Relaxed surfaces of TaW (Cmmm)

Miller indices refer to the conventional cell with roughly a = 3.2 Å, b = 4.6 Å, c = 4.5 Å. A slab's termination, or an adsorbate's site, needn't be the most stable one. Unless it was free, the lattice is the bulk crystal's, which may come from another functional.

A (223) slab (30 Ta and 30 W atoms), relaxed in r2SCAN+rVV10:
60
Lattice="2.8032 0 0 0.1418 23.9784 0 0 0 29.7575" pbc="T T F"
Ta 0.082 0.187 7.577
W 1.896 2.593 8.068
W 1.998 14.543 8.172
Ta 1.005 5.166 8.463
Ta 1.055 17.104 8.477
W 2.817 7.644 9.019
W 2.907 19.597 8.994
Ta 1.957 22.192 9.342
Ta 1.978 10.249 9.376
W 0.933 0.816 9.949
W 0.967 12.765 9.896
Ta 2.807 3.413 10.45
Ta 2.862 15.361 10.455
W 1.893 5.959 10.923
W 1.954 17.928 10.92
Ta 0.95 8.53 11.401
Ta 1.028 20.502 11.383
W 2.836 11.064 11.862
W 2.912 23.045 11.887
Ta 1.85 1.642 12.414
Ta 1.925 13.624 12.415
W 0.918 4.212 12.918
W 0.985 16.2 12.918
Ta 2.804 6.781 13.404
Ta 2.872 18.766 13.401
W 1.878 9.339 13.878
W 1.953 21.32 13.874
Ta 0.958 11.891 14.371
Ta 1.032 23.883 14.376
W 2.77 2.483 14.882
W 2.836 14.465 14.876
Ta 1.845 5.058 15.387
Ta 1.913 17.044 15.382
W 0.925 7.61 15.879
W 0.992 19.607 15.884
Ta 2.802 10.168 16.353
Ta 2.876 22.161 16.356
W 1.818 0.749 16.839
W 1.885 12.736 16.84
Ta 0.878 3.324 17.343
Ta 0.953 15.307 17.344
W 2.77 5.885 17.896
W 2.836 17.882 17.871
Ta 1.854 8.419 18.356
Ta 1.917 20.425 18.374
W 0.91 10.99 18.835
W 0.991 22.999 18.838
Ta 2.745 1.587 19.302
Ta 2.799 13.535 19.308
W 1.87 16.133 19.808
W 1.837 4.184 19.861
Ta 0.825 6.699 20.381
Ta 0.988 18.735 20.416
W 2.789 9.305 20.739
W 2.841 21.33 20.763
Ta 1.798 11.783 21.295
Ta 1.89 23.823 21.28
W 0.805 2.406 21.585
W 0.907 14.356 21.69
Ta 2.722 16.762 22.181

A (133) slab (15 Ta and 15 W atoms), relaxed in r2SCAN+rVV10:
30
Lattice="5.3429 0 0 1.9733 6.1248 0 0 0 29.1414" pbc="T T F"
Ta 4.935 1.967 7.544
W 5.759 4.793 7.69
Ta 2.496 0.935 8.392
W 3.475 3.948 8.507
Ta 0.012 0.003 9.442
W 0.991 3.04 9.488
W 3.896 2.109 10.484
Ta 4.879 5.201 10.509
W 1.454 1.18 11.518
Ta 2.443 4.256 11.533
W 4.363 0.248 12.535
Ta 5.349 3.312 12.537
Ta 2.913 2.378 13.557
W 3.895 5.446 13.552
Ta 5.808 1.446 14.571
W 6.795 4.509 14.571
Ta 3.36 0.514 15.584
W 4.352 3.572 15.59
W 1.911 2.644 16.606
Ta 2.898 5.706 16.604
W 4.82 1.713 17.623
Ta 5.804 4.761 17.609
Ta 3.368 3.817 18.632
W 2.378 0.784 18.658
Ta 6.262 2.889 19.699
W 7.256 5.977 19.653
W 4.772 5.069 20.634
Ta 3.778 1.957 20.75
W 2.489 4.225 21.451
Ta 1.339 0.926 21.597

A (223) slab (15 Ta and 15 W atoms), relaxed in r2SCAN+rVV10 with the first 12 atoms held:
30
Lattice="2.8032 0 0 0.0709 11.9892 0 0 0 29.2622" pbc="T T F"
W 2.839 11.079 11.907
Ta 1.845 1.653 12.402
W 0.923 4.216 12.898
Ta 2.803 6.779 13.393
W 1.881 9.343 13.888
Ta 0.958 11.906 14.383
W 2.768 2.48 14.879
Ta 1.845 5.043 15.374
W 0.923 7.606 15.869
Ta 2.803 10.169 16.364
W 1.81 0.743 16.86
Ta 0.887 3.306 17.355
Ta 0.084 0.18 7.574
W 1.894 2.591 8.054
Ta 0.998 5.155 8.444
W 2.834 7.628 8.989
Ta 1.877 10.222 9.355
W 0.931 0.823 9.945
Ta 2.806 3.418 10.435
W 1.896 5.965 10.906
Ta 0.957 8.532 11.397
W 2.771 5.87 17.889
Ta 1.851 8.407 18.355
W 0.919 10.987 18.841
Ta 2.739 1.566 19.319
W 1.838 4.162 19.867
Ta 0.822 6.692 20.375
W 2.787 9.288 20.731
Ta 1.808 11.788 21.283
W 0.806 2.379 21.593

A (121) slab (30 Ta and 30 W atoms), relaxed in r2SCAN+rVV10:
60
Lattice="5.5376 0 0 1.9347 13.9293 0 0 0 27.8469" pbc="T T F"
Ta 5.717 11.914 7.592
W 2.94 11.729 7.719
Ta 4.74 9.423 8.328
Ta 1.075 2.525 8.395
W 3.842 2.366 8.534
W 1.962 9.381 8.469
Ta 3.794 6.952 9.107
Ta 1.934 13.908 9.11
W 1.036 6.933 9.247
W 4.708 13.888 9.203
Ta 2.789 4.48 9.961
W 5.572 4.479 10.009
W 3.789 11.398 10.08
Ta 6.544 11.408 10.085
Ta 1.873 1.968 10.896
W 4.65 1.963 10.897
W 2.863 8.897 10.913
Ta 5.607 8.904 10.918
W 1.917 6.418 11.739
Ta 4.677 6.413 11.735
Ta 2.87 13.41 11.774
W 5.65 13.394 11.783
W 0.977 3.931 12.629
Ta 3.741 3.943 12.619
Ta 1.942 10.901 12.641
W 4.71 10.887 12.662
Ta 2.8 1.45 13.493
W 5.57 1.444 13.507
W 3.774 8.382 13.496
Ta 6.544 8.39 13.489
W 2.836 5.9 14.34
Ta 5.606 5.895 14.354
Ta 3.797 12.883 14.358
W 6.567 12.892 14.351
W 1.891 3.413 15.218
Ta 4.665 3.401 15.228
Ta 2.862 10.372 15.206
W 5.631 10.387 15.185
W 0.952 0.926 16.108
Ta 3.729 0.931 16.112
Ta 1.933 7.863 16.073
W 4.691 7.88 16.064
W 1.941 12.376 16.934
Ta 4.734 12.37 16.929
Ta 0.996 5.377 16.951
W 3.757 5.381 16.95
W 2.834 2.865 17.838
Ta 3.797 9.866 17.761
W 6.552 9.875 17.767
Ta 5.617 2.865 17.886
W 1.833 0.411 18.6
W 5.633 7.386 18.644
Ta 4.612 0.392 18.74
Ta 2.869 7.366 18.737
W 4.565 4.978 19.313
W 2.841 11.893 19.378
Ta 1.794 4.819 19.452
Ta 5.601 11.85 19.519
W 1.864 9.544 20.128
Ta 4.624 9.359 20.255

A (131) slab (12 Ta and 12 W atoms), relaxed in r2SCAN+rVV10:
24
Lattice="5.3083 0 0 -2.4547 4.7457 0 0 0 29.4356" pbc="T T F"
Ta -1.028 2.592 7.53
W 2.738 0.302 7.686
Ta 2.827 4.736 8.703
W 1.4 2.363 8.789
Ta 3.804 1.97 10.09
W -0.081 4.339 10.092
W 0.893 1.576 11.424
Ta 2.342 3.951 11.414
Ta 3.311 1.189 12.728
W -0.566 3.559 12.744
W 0.415 0.802 14.062
Ta 1.84 3.177 14.056
Ta 2.818 0.406 15.38
W -1.065 2.781 15.373
W 5.224 0.024 16.692
Ta 1.347 2.394 16.708
W 3.765 2.007 18.012
Ta -0.139 4.378 18.022
Ta 0.854 1.613 19.346
W 2.285 3.99 19.343
W 3.258 1.22 20.647
Ta -0.624 3.593 20.732
W 1.92 3.281 21.75
Ta 0.378 0.991 21.906

A (115) slab (15 Ta and 15 W atoms), relaxed in r2SCAN+rVV10:
30
Lattice="2.8032 0 0 -0.8162 13.9219 0 0 0 26.8418" pbc="T T F"
W 1.97 0.32 7.649
Ta 0.197 7.533 7.602
Ta 1.941 5.027 8.291
W 0.205 11.898 8.362
Ta 0.95 2.485 9.091
W 1.929 9.485 9.132
W 1.01 6.965 10.003
Ta -0.801 13.912 10.043
W 0.03 4.46 10.821
Ta 1.045 11.417 10.869
W 1.88 1.99 11.704
Ta 0.086 8.932 11.722
Ta 1.925 6.427 12.567
W 0.11 13.41 12.59
Ta 0.958 3.952 13.421
W 1.952 10.913 13.421
Ta -0.009 1.477 14.275
W 0.989 8.416 14.252
W 0.036 5.914 15.138
Ta 1.014 12.894 15.12
W 1.887 3.444 16.021
Ta 0.055 10.409 15.973
W 0.906 0.939 16.839
Ta 1.901 7.914 16.799
W 1.975 12.341 17.71
Ta 0.966 5.419 17.751
W 0.894 9.928 18.48
Ta -0.025 2.878 18.551
Ta 1.719 0.371 19.239
W -0.054 7.584 19.193

A (311) slab (15 Ta and 15 W atoms), relaxed in r2SCAN+rVV10:
30
Lattice="5.3083 0 0 -1.8418 6.1656 0 0 0 29.1394" pbc="T T F"
Ta 3.064 4.363 7.568
W 3.772 1.182 7.688
Ta 1.507 2.19 8.395
W 0.646 5.272 8.49
Ta 0.024 0.018 9.484
W -0.922 3.098 9.452
W 2.899 0.944 10.519
Ta 2.007 4.026 10.48
Ta 0.511 1.873 11.524
W -0.401 4.954 11.53
W 3.421 2.801 12.526
Ta 2.498 5.879 12.544
W 1.933 0.642 13.56
Ta 1.018 3.727 13.553
Ta -0.468 1.57 14.57
W -1.389 4.653 14.57
W 2.438 2.498 15.579
Ta 1.512 5.579 15.587
W 0.95 0.339 16.614
Ta 0.032 3.427 16.596
Ta 3.86 1.267 17.616
W 2.931 4.352 17.61
W 1.472 2.196 18.621
Ta 0.523 5.279 18.659
W 5.293 0.042 19.687
Ta 4.347 3.123 19.655
W 1.883 4.034 20.649
Ta 2.864 0.95 20.744
W 0.6 1.958 21.452
Ta -0.535 4.943 21.571

A (121) slab (15 Ta and 15 W atoms), relaxed in r2SCAN+rVV10:
30
Lattice="5.5376 0 0 -1.8014 6.9646 0 0 0 26.9838" pbc="T T F"
Ta 1.968 4.994 7.572
W -0.787 4.807 7.707
Ta 1.007 2.466 8.268
W 3.768 2.441 8.424
Ta 3.714 6.953 9.106
W 0.956 6.951 9.164
W 0.058 4.441 10.06
Ta 2.808 4.451 10.062
Ta 1.864 1.944 10.887
W 4.647 1.946 10.892
Ta -0.863 6.438 11.764
W 1.912 6.424 11.774
W 0.971 3.921 12.648
Ta 3.741 3.937 12.63
W 0.033 1.439 13.492
Ta 2.802 1.439 13.492
W 2.832 5.921 14.336
Ta 0.062 5.906 14.354
Ta -0.872 3.404 15.22
W 1.891 3.419 15.21
W 0.957 0.932 16.092
Ta 3.74 0.934 16.097
Ta 0.994 5.391 16.921
W 3.745 5.401 16.924
W 2.846 2.891 17.819
Ta 0.089 2.89 17.878
W 1.837 0.436 18.56
Ta 4.597 0.412 18.716
W -0.948 5.036 19.277
Ta 1.835 4.849 19.412
